Relaxed crystal structures

FePt3 (I4/mmm), relaxed in r2SCAN:
{"group": "I4/mmm", "cell": {"a": 3.895, "c": 7.754}, "sites": [["Fe", "2a", 0, 0, 0], ["Pt", "2b", 0, 0, 0.5], ["Pt", "4d", 0, 0.5, 0.25]]}

Fe2IrPt2 (I4/mmm), relaxed in r2SCAN:
{"group": "I4/mmm", "cell": {"a": 2.77, "c": 18.204}, "sites": [["Ir", "2a", 0, 0, 0], ["Fe", "4e", 0, 0, 0.4054], ["Pt", "4e", 0, 0, 0.1922]]}

FeIrPt2 (I4/mmm), relaxed in r2SCAN:
{"group": "I4/mmm", "cell": {"a": 3.846, "c": 7.822}, "sites": [["Fe", "2a", 0, 0, 0], ["Ir", "2b", 0, 0, 0.5], ["Pt", "4d", 0, 0.5, 0.25]]}

Mn3Fe2Pt3 (R-3m), relaxed in r2SCAN:
{"group": "R-3m", "cell": {"a": 5.541, "c": 12.978}, "sites": [["Fe", "3a", 0, 0, 0], ["Fe", "3b", 0, 0, 0.5], ["Mn", "9e", 0.5, 0, 0], ["Pt", "9d", 0.5, 0, 0.5]]}

WFePt2 (I4/mmm), relaxed in r2SCAN:
{"group": "I4/mmm", "cell": {"a": 3.815, "c": 7.936}, "sites": [["Fe", "2a", 0, 0, 0], ["W", "2b", 0, 0, 0.5], ["Pt", "4d", 0, 0.5, 0.25]]}

ReFePt2 (I4/mmm), relaxed in r2SCAN:
{"group": "I4/mmm", "cell": {"a": 3.791, "c": 7.924}, "sites": [["Fe", "2a", 0, 0, 0], ["Re", "2b", 0, 0, 0.5], ["Pt", "4d", 0, 0.5, 0.25]]}

MoFePt2 (I4/mmm), relaxed in r2SCAN:
{"group": "I4/mmm", "cell": {"a": 3.838, "c": 7.889}, "sites": [["Fe", "2a", 0, 0, 0], ["Mo", "2b", 0, 0, 0.5], ["Pt", "4d", 0, 0.5, 0.25]]}

FeRuPt2 (I4/mmm), relaxed in r2SCAN:
{"group": "I4/mmm", "cell": {"a": 3.813, "c": 7.812}, "sites": [["Fe", "2a", 0, 0, 0], ["Ru", "2b", 0, 0, 0.5], ["Pt", "4d", 0, 0.5, 0.25]]}

WReFe2Pt4 (P4/mmm), relaxed in r2SCAN:
{"group": "P4/mmm", "cell": {"a": 3.8, "c": 7.939}, "sites": [["Fe", "1a", 0, 0, 0], ["W", "1c", 0.5, 0.5, 0], ["Fe", "1d", 0.5, 0.5, 0.5], ["Re", "1b", 0, 0, 0.5], ["Pt", "4i", 0, 0.5, 0.2494]]}
